Relaxed surfaces of InPb5Cs6Br18 (P-1)

Miller indices refer to the conventional cell with roughly a = 11.5 Å, b = 14.1 Å, c = 16.4 Å, alpha = 71.5°, beta = 87.8°, gamma = 67.9°. A slab's termination, or an adsorbate's site, needn't be the most stable one. Unless it was free, the lattice is the bulk crystal's, which may come from another functional.

A (210) slab (72 Br, 24 Cs, 4 In and 20 Pb atoms), relaxed in r2SCAN+rVV10 with the first 32 atoms held:
120
Lattice="16.3732 0 0 7.822 24.7884 0 0 0 28.6334" pbc="T T F"
Cs 4.278 8.834 13.356
Cs 12.324 17.038 13.484
Cs 12.533 0.43 13.649
Cs 8.027 12.588 13.716
Cs 16.438 4.456 13.795
Cs 16.194 21.061 13.76
Br 16.22 0.55 13.878
Br 8.917 1.474 13.916
Br 16.867 9.787 13.943
Br 5.265 5.066 13.974
Br 15.873 17.121 14.048
Br 8.682 17.976 14.033
Br 12.274 20.599 14.013
Br 21.456 21.453 13.998
Br 12.64 3.999 14.102
Br 7.869 8.72 14.072
Br 4.217 12.313 14.13
Br 13.287 13.236 14.168
Cs 5.107 1.198 14.33
Cs 13.069 9.331 14.251
Cs 21.136 17.514 14.285
Cs 16.974 13.356 14.397
Cs 8.632 21.536 14.562
Cs 8.856 4.952 14.69
Br 15.212 6.795 16.238
Br 6.915 14.92 16.196
Br 18.441 19.566 16.207
Br 14.777 23.225 16.206
Br 2.365 3.2 16.341
Br 11.041 7.289 16.493
Br 19.006 15.522 16.489
Br 10.754 23.852 16.464
Br 12.186 21.99 8.182
Br 1.07 0.501 8.519
Cs 8.651 21.586 8.895
Cs 4.523 0.54 9.278
Br 6.096 7.092 10.588
Br 11.205 2.188 10.665
Br 18.877 10.586 10.683
Br 10.603 19.057 10.666
Br 6.453 19.365 10.845
Br 15.198 2.634 10.949
Br 6.689 2.894 10.901
Br 14.701 19.445 10.885
Pb 12.517 21.273 10.896
Br 22.694 23.638 10.875
In 0.521 0.636 11.049
Br 6.622 10.904 10.977
Br 14.43 15.197 10.979
Br 14.619 11.034 11.103
In 4.288 13.038 11.052
Pb 8.764 0.745 11.239
Pb 16.682 8.922 11.23
Pb 4.506 4.88 11.271
Pb 8.474 8.812 11.312
Pb 16.663 17.071 11.325
Pb 20.616 21.273 11.328
Pb 12.634 4.711 11.372
Pb 12.52 12.969 11.352
Pb 8.346 17.082 11.35
Br 18.29 23.106 11.731
Br 10.065 23.418 11.699
Br 2.53 2.32 11.805
Br 10.393 6.353 11.808
Br 2.096 6.537 11.78
Br 10.194 14.796 11.835
Br 14.234 23.647 11.858
Br 10.661 10.742 12.029
Br 18.812 19.181 12.037
Br 14.462 6.904 12.069
Br 6.29 15.273 12.067
Br 18.716 15.271 12.061
Br 10.722 11.403 16.375
Br 10.932 15.18 16.421
Br 2.771 7.454 16.548
Pb 0.579 0.789 16.601
Br 18.897 23.543 16.564
Pb 12.538 21.461 16.663
Pb 16.853 9.132 16.937
Pb 4.573 13.212 16.887
In 12.651 13.198 16.884
Pb 16.724 17.415 16.99
In 8.782 0.817 17.145
Pb 4.622 5.032 17.069
Pb 8.719 9.03 17.125
Br 14.551 11.314 17.092
Pb 8.611 17.261 17.052
Br 6.393 19.068 17.115
Pb 20.79 21.428 17.059
Br 6.393 2.797 17.226
Pb 12.871 4.983 17.153
Br 6.363 10.852 17.168
Br 14.658 15.013 17.251
Br 23.014 23.349 17.442
Br 14.781 2.658 17.453
Br 18.648 11.424 17.474
Br 14.434 19.277 17.518
Br 10.353 19.57 17.608
Br 10.591 3.315 17.783
Br 7.077 6.73 17.768
Cs 16.781 21.686 18.948
Cs 16.957 5.222 19.004
Cs 8.483 13.094 19.055
Cs 12.505 0.477 19.333
Cs 12.789 9.104 19.298
Cs 12.24 16.953 19.293
Cs 4.288 8.958 19.413
Br 12.195 13.162 19.492
Cs 20.952 17.294 19.535
Cs 17.278 13.814 19.551
Br 16.782 8.729 19.807
Br 8.515 16.584 19.848
Br 17.303 17.436 19.83
Br 20.205 21.323 19.842
Br 4.154 5.216 19.906
Br 13.382 5.631 19.877
Br 9.237 9.537 19.873
Br 4.621 13.701 19.877
Br 8.994 0.369 20.126
Cs 7.932 3.934 20.111

A (210) slab (72 Br, 24 Cs, 4 In and 20 Pb atoms), relaxed in r2SCAN+rVV10 with the first 36 atoms held:
120
Lattice="16.3732 0 0 7.822 24.7884 0 0 0 27.7582" pbc="T T F"
Br 6.512 2.934 11.947
Br 14.279 11.096 11.934
Br 14.685 2.607 12.041
Br 6.433 10.937 12.016
Br 6.266 18.919 12.014
Br 14.397 19.17 12.012
Br 14.844 14.805 12.117
Br 23.074 23.259 12.164
Br 10.661 3.234 12.298
Br 6.998 6.892 12.298
Br 18.524 11.539 12.309
Br 10.227 19.663 12.267
Cs 16.583 21.506 13.815
Cs 16.807 4.923 13.943
Cs 8.465 13.103 14.108
Cs 12.51 0.472 14.175
Cs 4.303 8.945 14.22
Br 12.151 13.223 14.337
Cs 12.37 17.128 14.254
Br 4.849 14.146 14.375
Br 17.57 17.739 14.433
Br 12.799 22.46 14.402
Br 3.983 5.006 14.507
Br 13.165 5.86 14.492
Br 16.757 8.483 14.472
Br 9.566 9.337 14.457
Br 20.174 21.392 14.531
Br 8.7 0.197 14.589
Br 1.397 1.12 14.627
Br 8.571 16.671 14.562
Cs 9.245 5.398 14.744
Cs 9 22.003 14.71
Cs 17.412 13.871 14.789
Cs 5.083 1.24 14.856
Cs 13.115 9.42 15.021
Cs 21.161 17.625 15.149
Br 8.927 1.496 8.481
Br 5.27 4.786 8.6
Br 8.872 8.824 8.627
Br 16.383 9.811 8.584
Br 4.244 13.379 8.586
Br 12.465 20.813 8.601
Br 21.374 21.136 8.639
Br 16.251 0.893 8.713
Br 12.717 4.652 8.67
Br 16.159 17.158 8.656
Br 8.704 17.829 8.708
Cs 7.686 12.247 8.762
Cs 16.243 20.947 8.79
Cs 16.555 4.69 8.906
Br 13.182 13.336 8.958
Cs 5.262 1.188 9.12
Cs 12.55 17.273 9.074
Cs 21.177 17.26 9.144
Cs 12.557 1.09 9.191
Cs 12.757 9.284 9.16
Cs 16.928 13.31 9.338
Cs 8.53 21.374 9.386
Cs 8.844 4.976 9.471
Br 14.767 23.246 10.949
Br 6.962 14.875 11.025
Br 18.533 19.438 10.996
Br 10.743 23.802 10.953
Br 2.452 3.14 11.15
Br 15.028 6.962 11.124
Br 2.573 7.327 11.122
Br 10.572 11.612 11.193
Br 18.829 23.401 11.203
Pb 4.713 5.102 11.344
Pb 16.845 9.257 11.333
Pb 0.594 0.801 11.447
In 8.815 0.899 11.404
Pb 20.848 21.352 11.434
Pb 12.534 21.477 11.413
Pb 8.715 9.062 11.491
Pb 4.492 13.23 11.547
In 12.735 13.209 11.548
Br 11.012 15.259 11.495
Br 18.99 15.521 11.475
Pb 8.586 17.307 11.548
Pb 16.655 17.282 11.499
Pb 12.837 4.954 11.56
Br 11.018 7.253 11.586
Br 11.216 2.87 16.475
Br 14.783 15.743 16.489
Br 10.991 19.559 16.454
Br 19.155 11.127 16.56
Br 15.268 11.681 16.649
Br 22.857 24.245 16.642
Br 6.972 19.933 16.726
Br 15.024 20.127 16.722
Br 7.124 3.39 16.786
Br 6.554 7.353 16.782
Br 7.04 11.332 16.856
In 0.844 1.007 17.139
Pb 12.939 13.511 17.112
Pb 4.705 5.014 17.203
Pb 13.048 5.105 17.226
Pb 9.02 9.297 17.194
Pb 16.944 9.264 17.157
Pb 8.772 17.584 17.248
Pb 16.987 17.716 17.2
Pb 20.93 21.699 17.23
Pb 12.817 21.794 17.155
Pb 8.949 0.934 17.258
In 4.78 13.631 17.36
Br 10.76 15.364 17.399
Br 15.736 3.075 17.525
Br 18.69 23.538 17.48
Br 10.811 6.774 17.641
Br 18.808 15.569 17.553
Br 2.639 7.159 17.695
Br 11.206 11.116 17.669
Br 3.054 2.481 17.775
Br 14.642 7.509 17.807
Br 14.275 24.27 17.81
Br 6.526 15.945 17.875
Br 19.337 19.413 17.879
Br 9.919 23.701 17.962
Cs 4.813 9.641 18.962

A (011) slab (36 Br, 12 Cs, 2 In and 10 Pb atoms), relaxed in r2SCAN+rVV10 with the first 30 atoms held:
60
Lattice="11.5276 0 0 4.7301 17.2887 0 0 0 25.9724" pbc="T T F"
Br 5.6 6.321 11.283
Br 0.209 0.28 11.426
Cs 8.697 2.325 11.61
Cs 2.98 2.659 11.61
Br 10.645 5.494 11.561
Cs 2.499 8.249 11.627
Cs 8.558 8.514 11.646
Br 4.565 11.255 11.62
Br 9.976 17.109 11.569
Cs 7.949 14.07 11.684
Cs 14.102 14.34 11.674
Br 11.088 12.198 11.803
Br 6.148 3.067 14.014
Br 2.351 5.255 14.023
Br 11.52 8.918 14.119
Br 13.164 16.735 14.141
Br 7.86 10.99 14.164
Br 5.454 14.481 14.189
Pb 5.613 0.156 14.533
In 11.377 0.156 14.533
Pb 5.226 5.86 14.461
Pb 10.986 5.928 14.524
Pb 4.971 11.673 14.541
Pb 10.731 11.741 14.605
Br 2.793 0.866 14.925
Br 10.503 3.12 14.876
Br 8.096 6.611 14.902
Br 4.437 8.682 14.947
Br 13.606 12.346 15.042
Br 9.808 14.534 15.051
Br 4.368 8.243 7.978
Br 5.612 3.814 8.142
Br 8.119 6.999 8.247
Br 2.8 0.876 8.422
Br 10.567 2.889 8.492
Br 9.762 14.542 8.471
Br 13.647 12.321 8.584
Pb 11.524 0.107 8.662
In 5.733 6.245 8.717
Pb 11.211 5.72 8.806
Pb 5.001 11.579 8.844
Pb 10.359 17.219 8.762
Pb 10.861 11.658 9.003
Br 5.4 14.353 9.148
Br 13.251 16.814 9.223
Br 11.394 8.82 9.331
Br 2.355 5.363 9.371
Br 7.869 11.157 9.417
Cs 1.874 3.305 17.188
Cs 7.954 3.302 17.185
Cs 7.649 9.194 17.229
Cs 13.357 9.23 17.213
Cs 13.135 15.073 17.246
Cs 7.133 15.223 17.247
Br 4.977 5.438 17.253
Br 5.883 0.376 17.447
Br 11.242 6.227 17.421
Br 5.275 11.919 17.44
Br 10.514 11.358 17.535
Br 11.125 0.195 17.629

A (101) slab (72 Br, 24 Cs, 4 In and 20 Pb atoms), relaxed in r2SCAN+rVV10 with the first 56 atoms held:
120
Lattice="14.1418 0 0 0.8545 19.6638 0 0 0 32.5974" pbc="T T F"
Br 12.966 2.205 12.69
Br 3.037 5.122 12.671
Br 8.685 8.793 12.667
Br 12.82 11.612 12.743
Br 8.251 18.123 12.657
Br 4.253 15.163 12.754
Cs 9.174 1.824 13.702
Cs 4.968 8.159 13.804
Cs 14.554 14.84 13.751
Br 7.15 5.25 14.195
Br 12.578 7.719 14.238
In 4.763 3.231 14.334
Pb 9.713 6.501 14.279
Pb 0.434 9.766 14.326
In 5.19 13.063 14.334
Br 7.646 14.09 14.259
Pb 9.946 16.36 14.342
Br 2.735 12.035 14.408
Br 11.944 18.406 14.429
Pb 14.809 19.624 14.389
Br 2.375 1.212 14.473
Cs 9.968 11.285 14.916
Cs 5.412 17.966 14.863
Cs 0.352 4.638 14.965
Br 6.127 10.963 15.914
Br 11.702 14.513 15.924
Br 6.489 1.34 15.996
Br 10.701 4.256 15.977
Br 2.129 8.002 16.01
Br 1.695 17.333 16.001
Br 4.722 14.463 16.587
Br 9.059 8.013 16.802
Br 13.299 10.732 16.827
Br 8.764 17.254 16.922
Br 13.423 1.423 17.004
Br 3.578 4.313 16.997
Cs 7.292 4.631 17.808
Cs 2.817 11.222 17.983
Cs 12.447 17.797 17.999
Br 13.918 5.315 18.528
Pb 7.358 9.762 18.532
Br 9.431 11.852 18.504
Pb 12.194 13.056 18.492
Br 0.798 14.209 18.537
Pb 2.928 16.295 18.497
Br 5.052 18.346 18.458
Pb 7.785 19.594 18.532
Br 9.664 1.178 18.607
Pb 11.789 3.229 18.568
Pb 2.522 6.468 18.573
Br 5.286 7.672 18.56
Cs 2.269 1.727 19.065
Cs 11.899 8.302 19.082
Cs 7.424 14.893 19.256
Br 11.138 15.211 20.068
Br 1.293 18.101 20.061
Br 3.976 4.12 8.841
Br 9.041 7.66 8.812
Br 13.651 10.7 8.78
Br 4.7 14.134 8.783
Br 9.353 17.228 8.825
Br 13.592 0.949 8.883
Br 14.09 5.11 10.041
Pb 12.094 2.982 10.065
Pb 2.645 6.231 10.101
Pb 7.637 9.604 10.13
Cs 2.81 11.366 10.062
Pb 12.38 12.78 10.145
Pb 7.928 19.358 10.054
Br 9.548 1.367 10.178
Br 5.155 7.968 10.243
Br 9.65 11.732 10.182
Br 0.766 14.382 10.229
Pb 3.233 16.065 10.155
Br 5.216 18.168 10.154
Cs 7.143 4.871 10.358
Cs 12.45 18.044 10.416
Cs 12.088 8.159 10.704
Cs 7.631 14.798 10.71
Cs 2.362 1.648 10.869
Br 5.914 1.875 11.864
Br 10.407 5.014 11.864
Br 1.567 8.637 11.888
Br 11.192 15.095 11.987
Br 1.523 18.019 12.068
Br 5.762 11.625 12.174
Br 9.982 5.261 20.098
Br 5.732 11.618 20.326
Br 6.136 2.335 20.378
Br 1.103 8.52 20.508
Br 8.602 18.028 20.847
Br 12.792 11.427 20.877
Br 4.061 15.086 20.894
Br 13.039 2.087 20.997
Br 3.24 4.999 21.027
Br 8.406 8.495 20.989
Cs 14.44 14.742 22.08
Cs 9.521 1.256 22.211
Cs 4.647 8.343 22.174
Cs 14.072 5.255 22.392
In 9.546 6.296 22.443
Br 2.373 11.558 22.51
Cs 9.592 11.613 22.455
Br 2.84 1.325 22.606
Cs 5.625 17.865 22.75
Br 12.594 18.04 22.662
Pb 0.986 19.239 22.708
Br 7.504 14.515 22.837
Pb 5.067 3.063 22.877
Br 11.444 8.012 22.89
Pb 14.436 9.748 22.94
Pb 5.189 12.838 22.9
Br 7.176 5.803 23.245
In 10.222 16.123 23.325
Br 10.708 4.421 23.785
Br 2.276 17.137 23.966
Br 6.49 10.719 24.13
Br 11.698 13.885 24.102
Br 6.532 1.096 24.175
Br 1.752 7.758 24.273

A (001) slab (36 Br, 12 Cs, 2 In and 10 Pb atoms), relaxed in r2SCAN+rVV10 with the first 27 atoms held:
60
Lattice="11.5276 0 0 5.3189 13.1034 0 0 0 32.0691" pbc="T T F"
Br 11.363 10.408 12.879
Br 3.557 0.854 13.436
Pb 6.449 0.104 13.814
Pb 0.682 0.192 13.781
Br 11.453 6.137 13.885
Br 6.733 7.044 13.935
Br 14.658 12.565 14.255
Br 6.79 2.948 14.753
Cs 3.828 9.205 15.341
Br 11.835 2.826 15.617
Cs 9.297 9.068 15.57
Br 3.295 5.276 15.704
Br 6.789 11.597 16.088
Pb 6.353 5.363 16.378
In 12.116 5.363 16.378
Br 11.234 12.232 16.669
Br 9.41 5.449 17.053
Br 12.398 7.899 17.14
Cs 3.408 1.657 17.187
Cs 8.877 1.521 17.415
Br 5.915 7.777 18.004
Br 14.894 11.263 18.502
Br 5.972 3.681 18.822
Br 12.779 4.588 18.872
Pb 6.256 10.621 18.943
Pb 12.023 10.533 18.975
Br 9.148 9.871 19.321
Br 9.329 1.643 8.142
In 6.18 2.727 8.559
Pb 11.932 2.693 8.617
Br 12.117 9.808 8.98
Br 3.282 2.027 9.17
Br 11.716 5.286 9.722
Cs 9.298 11.815 10.314
Br 5.824 5.126 10.431
Br 8.865 8.012 10.542
Cs 14.594 11.845 10.539
Br 6.749 1.184 11.027
Pb 11.78 8.069 11.123
Br 11.499 1.772 11.268
Pb 6.059 7.858 11.302
Br 14.679 8.092 11.944
Cs 8.907 4.239 12.096
Br 6.242 10.911 12.105
Cs 2.808 4.219 12.251
Br 1.194 0.329 19.686
Br 11.717 13.049 20.374
Cs 10.043 6.58 20.604
Br 9.554 2.802 20.666
Cs 3.661 6.681 20.981
Pb 6.736 3.066 21.543
Br 12.627 9.264 21.464
Br 5.852 9.789 21.643
Pb 12.455 2.857 21.735
Cs 14.916 12.303 21.995
Br 3.865 2.769 22.067
Br 6.918 5.738 22.157
Cs 8.66 12.17 22.301
Br 12.355 5.356 22.989
Br 0.582 0.986 23.797

A (11-1) slab (72 Br, 24 Cs, 4 In and 20 Pb atoms), relaxed in r2SCAN+rVV10 with the first 50 atoms held:
120
Lattice="14.4999 0 0 -0.3421 20.3574 0 0 0 31.497" pbc="T T F"
Br 9.465 11.817 13.136
Br -0.054 5.084 13.154
Br 4.551 18.569 13.214
Cs 12.101 18.099 13.386
Cs 2.543 11.369 13.517
Pb 12.033 3.418 13.692
Cs 7.488 4.646 13.693
Pb 2.303 6.812 13.734
Pb 7.096 10.167 13.709
Pb 11.889 13.523 13.683
Cs 6.704 15.688 13.724
Pb 2.158 16.916 13.725
Pb 6.925 20.346 13.709
Cs 11.649 8.966 13.9
Cs 2.091 2.235 14.031
Br 9.641 1.765 14.203
Br 4.727 8.517 14.282
Br -0.255 15.25 14.264
Br 5.455 1.809 15.128
Br 10.949 5.706 15.245
Br 0.485 8.667 15.221
Br 9.973 15.301 15.179
Br 0.926 19.215 15.189
Br 5.865 12.501 15.396
Br 13.222 2.339 16.101
Br 2.948 5.332 16.108
Br 8.452 9.004 16.107
Br 12.543 11.94 16.225
Br 3.644 15.624 16.244
Br 7.455 18.742 16.193
Br 11.573 18.608 17.013
Br 2.456 12.106 17.142
Br 7.413 5.065 17.326
Cs 4.121 19.235 17.404
Cs 14.188 5.551 17.523
Cs 9.184 12.317 17.46
Pb 9.341 16.914 17.592
Pb 14.088 20.344 17.606
In 4.799 3.377 17.664
Pb 9.667 6.768 17.722
Pb -0.085 10.198 17.736
In 4.628 13.556 17.664
Cs 9.91 1.204 17.805
Cs 5.135 7.878 17.924
Cs 0.071 14.795 17.868
Br 2.184 1.69 18.002
Br 6.799 15.007 18.186
Br 12.183 8.504 18.315
Br 5.612 11.488 19.084
Br 11.213 15.172 19.103
Br 7.807 19.357 8.116
Br 3.36 5.592 8.204
Br 2.973 15.926 8.315
Br 12.474 12.28 8.433
Br 12.996 2.233 8.454
Br 8.564 9.049 8.825
In 9.225 17.217 9.217
Br 7.538 5.478 9.251
Br 1.977 11.851 9.43
Cs 0.127 5.185 9.636
Pb 14.097 10.347 9.626
Pb 4.35 13.887 9.58
Pb 14.409 0.207 9.726
Pb 4.755 3.648 9.693
Cs 9.111 12.677 9.698
Br 11.967 18.695 9.654
Cs 4.74 18.794 9.715
Cs 5.023 8.19 10.041
Cs -0.065 14.912 10.024
Br 6.643 15.488 10.099
Cs 9.987 1.167 10.185
In 9.438 7.005 10.155
Br 11.9 7.892 10.185
Br 2.473 2.083 10.291
Br 10.49 4.725 11.238
Br 1.569 8.356 11.217
Br 6.582 1.656 11.319
Br 5.825 11.449 11.367
Br 11.162 15.102 11.431
Br 1.019 18.09 11.4
Br 8.61 18.447 12.017
Br 4.301 5.083 12.092
Br 3.299 14.591 12.123
Br 13.648 11.512 12.168
Br 13.453 1.101 12.262
Br 8.448 7.778 12.467
Br 0.999 18.066 19.107
Br 10.976 4.433 19.152
Br 1.74 8.285 19.226
Br 6.587 1.308 19.276
Br 3.459 14.589 19.846
Br 13.25 1.236 20.002
Br 8.305 8.134 20.022
Br 8.726 18.431 20.038
Br 13.545 11.8 20.053
Br 3.925 5.101 20.188
Br 4.669 18.451 20.983
Cs 7.396 4.636 21.144
Br -0.045 5.093 21.143
Br 9.27 12.217 21.086
Cs 12.139 18.334 21.215
Cs 2.379 11.517 21.392
Cs 2.272 2.089 21.491
Pb 6.795 10.581 21.611
Pb 11.687 13.907 21.632
Pb 2.077 17.21 21.597
Pb 7.148 0.123 21.728
Pb 11.874 3.648 21.718
Cs 11.596 8.963 21.739
Br -0.224 15.305 21.705
Cs 6.983 15.517 21.662
Br 9.642 1.722 21.761
Pb 2.111 7.017 21.754
Br 4.646 8.672 21.839
Br 10.442 5.748 22.871
Br 0.808 19.278 22.895
Br 5.561 2.049 22.992
Br 0.428 8.987 22.983
Br 5.472 12.556 23.05
Br 10.287 15.852 23.055

A (-212) slab (108 Br, 36 Cs, 6 In and 30 Pb atoms), relaxed in r2SCAN+rVV10 with the first 60 atoms held:
180
Lattice="20.3603 0 0 0.2674 27.8276 0 0 0 28.4395" pbc="T T F"
Br 8.566 7.344 12.311
Br 7.959 14.731 12.322
Br 8.601 1.834 12.359
Br 15.32 2.877 12.441
Br 1.87 12.237 12.429
Br 2.065 20.318 12.426
Br 14.907 23.834 12.436
Br 1.095 5.397 12.518
Br 15.399 11.113 12.461
Br 15.421 17.119 12.529
Br 8.66 21.462 12.462
Br 1.681 26.236 12.62
Br 1.747 16.295 13.351
Br 15.249 7.12 13.454
Br 8.462 25.552 13.482
Cs 11.544 23.305 13.791
Cs 18.208 4.644 13.863
Br 4.5 7.284 13.961
Cs 4.787 13.771 13.956
Cs 14.942 27.391 14.004
Cs 1.305 9.03 14.088
Br 11.5 16.657 14.107
Cs 8.199 18.222 14.073
In 0 0 14.22
In 10.18 0 14.22
Pb 3.401 4.619 14.221
Pb 13.656 4.625 14.247
Pb 6.872 9.178 14.172
Pb 17.022 9.371 14.237
Pb 0.134 13.914 14.22
Pb 10.314 13.914 14.22
Pb 3.606 18.457 14.203
Pb 6.972 23.203 14.193
Pb 17.226 23.209 14.219
Br 18.544 26.121 14.151
Br 2.084 1.706 14.288
Br 9.128 11.171 14.332
Pb 13.756 18.649 14.268
Cs 5.686 0.436 14.435
Cs 12.428 9.605 14.367
Cs 19.323 18.798 14.352
Cs 15.841 14.057 14.483
Br 16.128 20.543 14.479
Cs 9.083 4.522 14.648
Cs 2.42 23.183 14.576
Br 12.165 2.276 14.958
Br 5.379 20.708 14.985
Br 18.881 11.532 15.088
Br 18.947 1.592 15.82
Br 5.207 10.708 15.911
Br 19.533 22.43 15.922
Br 5.721 3.994 16.003
Br 11.968 6.365 15.978
Br 18.563 7.51 16.014
Br 18.758 15.591 16.011
Br 5.228 16.715 15.979
Br 5.307 24.95 15.998
Br 12.668 13.097 16.117
Br 12.062 20.484 16.128
Br 12.027 25.994 16.081
Br 7.745 14.739 8.278
Br 1.126 12.532 8.495
Br 15.225 17.805 8.5
Br 8.969 0.604 8.591
Br 14.667 3.284 8.554
Br 8.239 8.668 8.604
Br 2.21 18.958 8.63
Br 7.94 22.025 8.551
Br 2.271 5.266 8.73
Br 15.806 9.795 8.692
Br 1.399 27.262 8.717
Br 16.267 23.573 8.809
In 17.324 16.123 9.035
Br 8.359 4.674 9.206
Br 1.825 23.249 9.471
Br 15.351 13.921 9.705
Cs 1.062 15.839 9.906
Cs 4.837 20.991 9.928
Pb 7.094 2.161 10.001
Cs 14.805 6.628 10.011
Pb 10.023 6.972 9.954
Pb 13.942 11.435 9.995
Pb 3.284 11.633 10.048
Pb 10.022 20.836 10.016
Br 11.48 23.269 9.983
Pb 14.127 25.018 9.969
Cs 8.397 25.307 10.014
Pb 16.75 2.296 10.056
Pb 0.335 6.672 10.087
Pb 0.394 20.555 10.066
Br 18.136 4.904 10.178
Cs 18.45 11.683 10.225
Pb 3.223 25.697 10.166
Cs 5.441 6.971 10.288
Br 4.582 14.518 10.32
In 6.897 15.986 10.289
Br 8.901 17.773 10.261
Cs 19.052 25.421 10.345
Cs 11.775 1.981 10.397
Br 15.901 27.314 10.437
Br 2.262 8.885 10.478
Cs 8.951 11.522 10.535
Cs 12.598 16.418 10.468
Cs 2.144 2.232 10.624
Br 18.966 18.411 10.74
Cs 15.9 20.484 10.717
Br 5.417 27.71 10.728
Br 11.993 9.172 10.756
Br 5.456 17.797 11.529
Br 5.718 10.671 11.805
Br 12.156 26.565 11.846
Br 11.869 5.194 11.936
Br 11.97 13.087 11.935
Br 12.436 19.941 11.908
Br 5.134 3.747 11.987
Br 5.046 23.865 11.992
Br 19.305 1.29 12.129
Br 18.697 8.537 12.089
Br 18.616 14.655 12.072
Br 18.976 22.237 12.06
Br 1.323 26.538 16.311
Br 15.582 3.962 16.447
Br 1.652 5.59 16.379
Br 2.012 13.172 16.367
Br 1.93 19.291 16.351
Br 8.192 7.886 16.532
Br 8.658 14.741 16.504
Br 8.758 22.634 16.503
Br 15.494 24.081 16.452
Br 8.472 1.262 16.594
Br 14.91 17.156 16.634
Br 15.172 10.03 16.91
Br 15.211 0.118 17.711
Cs 4.728 7.343 17.723
Br 1.661 9.417 17.699
Br 8.634 18.656 17.684
Cs 18.483 25.595 17.816
Cs 11.676 16.305 17.905
Br 4.726 0.514 18.002
Cs 8.03 11.409 17.971
Br 18.366 18.943 17.962
Cs 8.853 25.847 18.043
Cs 1.576 2.406 18.095
Br 16.046 13.309 18.12
Br 11.727 10.055 18.179
In 13.731 11.842 18.15
Cs 2.178 16.145 18.214
Cs 15.187 20.857 18.152
Pb 17.405 2.131 18.273
Br 2.491 22.924 18.262
Cs 12.231 2.52 18.426
Pb 10.605 6.992 18.424
Pb 20.233 7.272 18.374
Pb 17.344 16.194 18.392
Pb 6.686 16.393 18.445
Cs 5.823 21.199 18.428
Pb 20.293 21.155 18.353
Pb 3.878 25.532 18.384
Pb 13.534 25.667 18.439
Pb 6.5 2.809 18.471
Br 9.148 4.559 18.456
Cs 15.791 6.837 18.511
Cs 19.566 11.989 18.533
Pb 10.605 20.855 18.486
Br 5.276 13.907 18.734
Br 18.803 4.579 18.968
Br 12.269 23.153 19.234
In 3.303 11.705 19.405
Br 4.36 4.255 19.63
Br 19.229 0.566 19.723
Br 4.822 18.033 19.747
Br 18.357 22.562 19.71
Br 18.418 8.87 19.81
Br 12.389 19.16 19.835
Br 11.659 27.223 19.848
Br 12.688 5.803 19.888
Br 5.402 10.023 19.94
Br 19.502 15.296 19.945
Br 5.961 24.544 19.885
Br 12.882 13.089 20.162

A (01-2) slab (72 Br, 24 Cs, 4 In and 20 Pb atoms), relaxed in r2SCAN+rVV10 with the first 24 atoms held:
120
Lattice="11.5276 0 0 0.3011 35.1511 0 0 0 29.2775" pbc="T T F"
Cs 2.789 8.711 13.953
Cs 2.8 20.41 14.113
Cs 2.931 32.069 14.17
Cs 8.6 8.707 14.287
Br 4.957 23.784 14.338
Cs 8.859 20.388 14.378
Cs 9.085 32.077 14.441
Br 4.738 17.086 14.517
Br 0.481 34.738 14.549
Br 4.794 12.05 14.586
Br 4.791 28.698 14.605
Br 0.436 29.56 14.56
Br 4.551 0.26 14.729
Br 4.595 5.437 14.718
Br 0.241 6.3 14.673
Br 0.237 22.948 14.691
Cs 7.474 2.921 14.837
Br 0.293 17.912 14.76
Br 11.602 11.214 14.939
Cs 7.7 14.609 14.899
Cs 7.959 26.29 14.991
Cs 2.1 2.928 15.107
Cs 2.231 14.588 15.164
Cs 2.242 26.287 15.325
Br 6.049 17.361 8.763
Br 11.267 24.069 8.811
Br 6.049 28.63 8.781
Br 10.911 12.391 8.938
Br 10.752 17.215 8.925
Cs 8.288 20.093 9.244
Cs 2.118 14.865 9.307
Br 6.166 23.39 9.27
Cs 3.001 26.143 9.312
Cs 2.568 2.998 9.783
Cs 8.385 14.762 9.793
Cs 8.518 26.201 9.767
In 5.78 5.953 11.041
Br 2.595 18.104 10.99
Br 2.802 29.53 11.011
Br 2.622 11.402 11.093
Br 2.966 23.032 11.243
Br 2.816 34.847 11.235
Br 2.582 6.049 11.394
Br 10.932 8.753 11.521
Br 5.098 14.65 11.472
Br 11.011 20.546 11.482
Pb 11.543 23.436 11.541
Pb 5.701 29.2 11.522
Br 11.241 32.218 11.549
Pb 11.248 11.732 11.63
Pb 5.394 17.551 11.565
Br 5.341 2.784 11.793
Pb 11.304 17.579 11.76
In 5.688 23.395 11.84
Br 5.499 26.149 11.789
Pb 11.387 35.103 11.784
Pb 5.433 11.644 11.879
Pb 11.509 29.263 11.871
Pb 11.194 5.923 11.966
Pb 5.733 35.038 11.98
Br 5.793 8.753 12.107
Br 5.956 20.738 12.118
Br 0.408 26.337 12.082
Br 11.495 2.853 12.162
Br 11.537 14.635 12.28
Br 6.048 32.091 12.334
Br 8.34 12.084 12.421
Br 8.344 17.357 12.367
Br 8.385 23.653 12.394
Br 8.581 28.789 12.382
Br 8.268 5.574 12.586
Br 8.284 0.146 12.659
Br 8.275 34.852 16.618
Br 8.291 29.423 16.691
Br 10.511 2.907 16.944
Br 7.978 6.209 16.896
Br 8.174 11.345 16.883
Br 8.215 17.641 16.91
Br 8.219 22.913 16.857
Br 5.022 20.362 16.997
Br 5.064 32.144 17.116
Br 4.623 8.661 17.196
Br 10.602 14.259 17.159
Br 10.766 26.245 17.17
Pb 5.365 29.074 17.312
Pb 11.127 35.111 17.298
Pb 5.05 5.734 17.406
In 10.87 11.602 17.437
Pb 11.126 23.354 17.399
Br 11.06 8.848 17.488
Pb 5.254 17.419 17.518
Br 11.218 32.214 17.484
Pb 5.473 35.046 17.493
Pb 5.311 23.266 17.648
Br 5.318 2.78 17.729
Pb 5.015 11.561 17.737
Pb 11.165 17.446 17.713
Pb 10.858 5.797 17.755
Br 5.548 14.452 17.796
Br 11.461 20.348 17.806
Br 5.627 26.244 17.757
Br 2.449 28.949 17.883
Br 2.216 0.151 18.042
Br 2.065 11.965 18.035
Br 2.41 23.596 18.185
In 10.779 29.044 18.236
Br 2.229 5.467 18.266
Br 2.437 16.894 18.288
Cs 8.041 8.797 19.51
Cs 8.174 20.236 19.484
Cs 2.463 31.999 19.495
Cs 2.03 8.855 19.965
Br 10.393 11.607 20.008
Cs 8.27 14.904 20.033
Cs 2.913 20.133 19.97
Br 5.648 22.607 20.339
Br 5.807 17.782 20.352
Br 10.51 6.367 20.497
Br 5.292 10.929 20.466
Br 10.51 17.637 20.515
